Relaxed point defects in TiCu4Te4 (P-43m)

Each is one defect in a periodic cell, named by the atoms that it adds and removes. Nearby atoms may have rearranged, and its site needn't be the most stable one. Unless it was free, the lattice is the bulk crystal's, which may come from another functional.

One Cu vacancy (Cu31Te32Ti8), relaxed in r2SCAN:
71
Lattice="11.9679 0 0 0 11.9679 0 11.9679 11.9679 11.9679" pbc="T T T"
Ti 0.007 0.007 0.007
Cu 2.983 0.01 0.01
Ti 5.983 0.001 0.001
Cu 8.976 0.002 0.002
Cu 0.01 2.983 0.01
Cu 5.974 3.001 0.01
Ti 0.001 5.983 0.001
Cu 3.001 5.974 0.01
Ti 5.976 5.976 0.007
Cu 8.976 5.982 0.002
Cu 0.002 8.976 0.002
Cu 5.982 8.976 0.002
Te 1.52 1.52 1.52
Te 7.493 1.512 1.512
Te 4.464 4.464 1.52
Te 10.459 4.472 1.512
Te 1.512 7.493 1.512
Te 7.496 7.496 1.515
Te 4.472 10.459 1.512
Te 10.456 10.456 1.515
Cu 8.976 2.992 2.992
Cu 5.974 5.974 2.983
Cu 11.978 5.974 3.001
Cu 2.992 8.976 2.992
Cu 8.976 8.976 2.992
Cu 5.974 11.978 3.001
Cu 11.978 11.978 2.983
Te 7.493 4.472 4.472
Te 13.488 4.464 4.464
Te 4.472 7.493 4.472
Te 10.456 7.496 4.469
Te 7.496 10.456 4.469
Te 13.48 10.459 4.472
Te 4.464 13.488 4.464
Te 10.459 13.48 4.472
Ti 5.983 5.983 5.983
Cu 8.976 5.982 5.982
Ti 11.975 5.976 5.976
Cu 14.951 5.974 5.974
Cu 5.982 8.976 5.982
Cu 11.97 8.976 5.982
Ti 5.976 11.975 5.976
Cu 8.976 11.97 5.982
Ti 11.968 11.968 5.983
Cu 14.969 11.978 5.974
Cu 5.974 14.951 5.974
Cu 11.978 14.969 5.974
Te 7.496 7.496 7.496
Te 13.483 7.496 7.496
Te 10.456 10.456 7.496
Te 16.437 10.456 7.496
Te 7.496 13.483 7.496
Te 13.48 13.48 7.493
Te 10.456 16.437 7.496
Te 16.439 16.439 7.493
Cu 8.976 8.976 8.976
Cu 14.96 8.976 8.976
Cu 11.97 11.97 8.976
Cu 17.95 11.97 8.976
Cu 8.976 14.96 8.976
Cu 14.96 14.96 8.976
Cu 11.97 17.95 8.976
Cu 17.95 17.95 8.976
Te 13.483 10.456 10.456
Te 19.464 10.456 10.456
Te 10.456 13.483 10.456
Te 16.439 13.48 10.459
Te 13.48 16.439 10.459
Te 19.463 16.437 10.456
Te 10.456 19.464 10.456
Te 16.437 19.463 10.456
